Relaxed surfaces of CuPd2Te2 (C2)

Miller indices refer to the conventional cell with roughly a = 6.6 Å, b = 6.7 Å, c = 4.8 Å, beta = 91.5°. A slab's termination, or an adsorbate's site, needn't be the most stable one. Unless it was free, the lattice is the bulk crystal's, which may come from another functional.

A (110) slab (3 Cu, 6 Pd and 6 Te atoms), relaxed in r2SCAN with the first 5 atoms held:
15
Lattice="4.6895 0 0 -0.147 4.7846 0 0 0 26.1279" pbc="T T F"
Te 1.065 1.079 11.825
Cu 3.414 2.355 11.914
Pd 1.056 3.473 13.026
Pd 2.266 1.13 14.201
Te 3.39 3.559 14.303
Te 1.591 1.203 6.976
Cu 3.936 2.154 7.549
Pd 1.338 3.596 8.281
Pd 2.41 1.227 9.542
Te 3.634 3.688 9.61
Te 0.893 0.867 16.503
Cu 3.295 2.221 16.56
Pd 0.941 3.251 17.718
Pd 2.289 0.865 18.682
Te 3.268 3.286 19.025

A (111) slab (10 Cu, 20 Pd and 20 Te atoms), relaxed in r2SCAN with the first 24 atoms held:
50
Lattice="4.6895 0 0 -0.0034 13.6066 0 0 0 30.754" pbc="T T F"
Te 1.211 3.376 11.971
Te 1.209 10.179 11.971
Te 3.681 6.802 12.182
Te 3.679 13.605 12.182
Cu 3.56 4.24 12.915
Cu 3.558 11.043 12.915
Pd 2.411 1.777 13.73
Pd 2.409 8.58 13.73
Pd 1.201 4.284 14.491
Pd 1.199 11.088 14.491
Te 1.065 0.042 15.266
Te 1.064 6.845 15.266
Te 3.536 3.468 15.477
Te 3.534 10.271 15.477
Cu 3.414 0.906 16.21
Cu 3.413 7.709 16.21
Pd 2.264 5.246 17.024
Pd 2.262 12.05 17.024
Pd 1.056 0.95 17.786
Pd 1.054 7.754 17.786
Te 0.918 3.511 18.561
Te 0.916 10.314 18.561
Te 3.39 0.134 18.771
Te 3.388 6.937 18.771
Te 3.432 2.662 7.831
Te 2.985 9.616 8.297
Pd 1.137 1.682 8.498
Te 0.99 6.312 8.751
Te 0.669 12.724 8.936
Pd 0.622 10.082 9.412
Pd 0.135 3.984 9.568
Cu 3.564 7.541 9.639
Cu 3.54 0.917 9.708
Pd 2.94 11.729 10.136
Pd 2.498 5.159 10.551
Pd 1.333 0.766 11.133
Pd 1.317 7.689 11.064
Cu 3.258 4.3 19.451
Cu 3.28 11.2 19.485
Pd 1.963 1.873 20.341
Pd 2.204 8.741 20.302
Pd 0.96 11.277 21.112
Pd 0.952 4.456 21.203
Cu 4.564 8.511 21.34
Pd 3.345 6.136 21.44
Cu 3.929 0.83 21.57
Te 3.304 3.483 22.034
Te 3.272 10.545 22.053
Te 1.436 0.022 22.348
Te 1.07 6.729 22.578

A (001) slab (3 Cu, 6 Pd and 6 Te atoms), relaxed in r2SCAN:
15
Lattice="4.6895 0 0 -0.1453 4.6873 0 0 0 26.4024" pbc="T T F"
Te 1.37 1.284 7.021
Pd 3.726 2.387 7.495
Cu 1.204 3.647 8.365
Pd 2.183 1.319 9.601
Te 3.454 3.729 9.71
Te 0.938 1.157 11.937
Pd 3.264 2.427 12.037
Cu 0.917 3.511 13.201
Pd 2.072 1.198 14.365
Te 3.27 3.563 14.466
Te 0.777 0.967 16.692
Pd 3.147 2.313 16.801
Cu 0.789 3.219 18.037
Pd 2.127 0.737 18.907
Te 3.156 3.126 19.381

A (22-1) slab (12 Cu, 24 Pd and 24 Te atoms), relaxed in r2SCAN with the first 22 atoms held:
60
Lattice="4.6895 0 0 -0.8788 21.0426 0 0 0 27.063" pbc="T T F"
Cu 3.122 8.865 11.401
Cu 2.683 19.386 11.401
Pd 2.266 2.549 11.863
Te 0.773 7.682 11.89
Pd 0.763 10.36 11.899
Pd 1.826 13.07 11.863
Te 0.333 18.203 11.89
Pd 0.324 20.882 11.899
Te 3.537 0.485 13.004
Te 3.098 11.006 13.004
Cu 3.269 4.58 13.531
Cu 2.83 15.102 13.531
Te 0.92 3.398 14.02
Pd 0.91 6.076 14.03
Pd 1.973 8.786 13.994
Te 0.48 13.919 14.02
Pd 0.471 16.598 14.03
Pd 1.534 19.307 13.994
Te 3.245 6.722 15.134
Te 2.805 17.243 15.134
Cu 3.416 0.296 15.662
Cu 2.977 10.818 15.662
Te 1.025 16.217 7.409
Te 2.34 5.329 7.61
Cu 3.381 15.771 8.334
Pd -0.07 6.543 8.394
Pd -0.278 18.304 8.404
Te 2.151 19.633 8.435
Te 3.221 8.814 8.473
Cu 3.322 3.169 9.097
Cu 3.247 13.456 9.388
Te 1.041 1.674 9.531
Te 0.947 12.064 9.479
Pd 0.847 14.738 9.647
Pd 1.002 4.302 9.742
Pd 1.914 17.419 9.847
Pd 2.265 6.855 9.875
Pd 3.397 0.614 10.12
Pd 3.293 10.971 10.052
Te 3.129 15.391 11.032
Te 3.46 4.844 11.073
Te 0.547 9.633 16.099
Te 0.102 20.135 16.079
Pd 2.072 4.51 16.172
Pd 0.612 12.31 16.192
Pd 1.646 15.034 16.189
Pd 1.052 1.784 16.251
Te 3.378 2.388 17.396
Te 2.915 12.879 17.351
Cu 3.165 6.509 17.806
Cu 2.701 17.071 17.837
Pd 2.409 0.038 18.091
Pd 1.895 10.593 18.087
Pd 0.752 8.006 18.256
Pd 0.258 18.569 18.339
Te 0.855 5.393 18.43
Te 0.402 15.948 18.407
Cu 0.075 0.081 18.645
Te 3.081 8.654 19.333
Te 2.57 19.117 19.553

A (111) slab (15 Cu, 30 Pd and 30 Te atoms), relaxed in r2SCAN with the first 36 atoms held:
75
Lattice="4.6895 0 0 -0.0051 20.4099 0 0 0 30.754" pbc="T T F"
Te 1.211 3.376 11.971
Te 1.209 10.179 11.971
Te 1.207 16.982 11.971
Te 3.683 -0.001 12.182
Te 3.681 6.802 12.182
Te 3.679 13.605 12.182
Cu 3.56 4.24 12.915
Cu 3.558 11.043 12.915
Cu 3.556 17.847 12.915
Pd 2.411 1.777 13.73
Pd 2.409 8.58 13.73
Pd 2.407 15.384 13.73
Pd 1.201 4.284 14.491
Pd 1.199 11.088 14.491
Pd 1.198 17.891 14.491
Te 1.065 0.042 15.266
Te 1.064 6.845 15.266
Te 1.062 13.648 15.266
Te 3.536 3.468 15.477
Te 3.534 10.271 15.477
Te 3.532 17.075 15.477
Cu 3.414 0.906 16.21
Cu 3.413 7.709 16.21
Cu 3.411 14.513 16.21
Pd 2.264 5.246 17.024
Pd 2.262 12.05 17.024
Pd 2.26 18.853 17.024
Pd 1.056 0.95 17.786
Pd 1.054 7.754 17.786
Pd 1.052 14.557 17.786
Te 0.918 3.511 18.561
Te 0.916 10.314 18.561
Te 0.915 17.118 18.561
Te 3.39 0.134 18.771
Te 3.388 6.937 18.771
Te 3.387 13.741 18.771
Te 3.34 2.716 7.922
Te 3.019 9.687 8.285
Te 2.851 16.4 8.324
Pd 1.04 1.717 8.553
Te 1.007 6.387 8.737
Te 0.675 12.804 8.945
Te 0.618 19.546 8.917
Pd 0.649 10.195 9.39
Pd 0.495 16.898 9.441
Pd 0.121 4.071 9.567
Cu 3.563 7.595 9.639
Cu 3.46 0.831 9.657
Cu 3.615 14.542 9.785
Pd 2.965 11.806 10.065
Pd 2.84 18.536 10.174
Pd 2.477 5.192 10.548
Pd 1.328 14.421 11.023
Pd 1.313 7.712 11.067
Pd 1.328 0.753 11.16
Cu 3.271 11.093 19.431
Cu 3.199 4.351 19.514
Cu 3.264 17.926 19.46
Pd 2.103 1.903 20.334
Pd 2.19 15.547 20.319
Pd 2.09 8.691 20.354
Pd 0.659 4.543 21.149
Pd 1.017 11.266 21.216
Pd 0.855 18.083 21.234
Cu 4.459 1.96 21.345
Cu 4.552 15.414 21.31
Cu 3.189 6.309 21.355
Pd 3.397 12.965 21.413
Pd 3.273 19.817 21.414
Te 3.351 10.342 22.03
Te 2.947 3.794 22.204
Te 0.885 7.052 22.202
Te 3.15 17.287 22.242
Te 0.978 0.084 22.456
Te 1.108 13.605 22.497
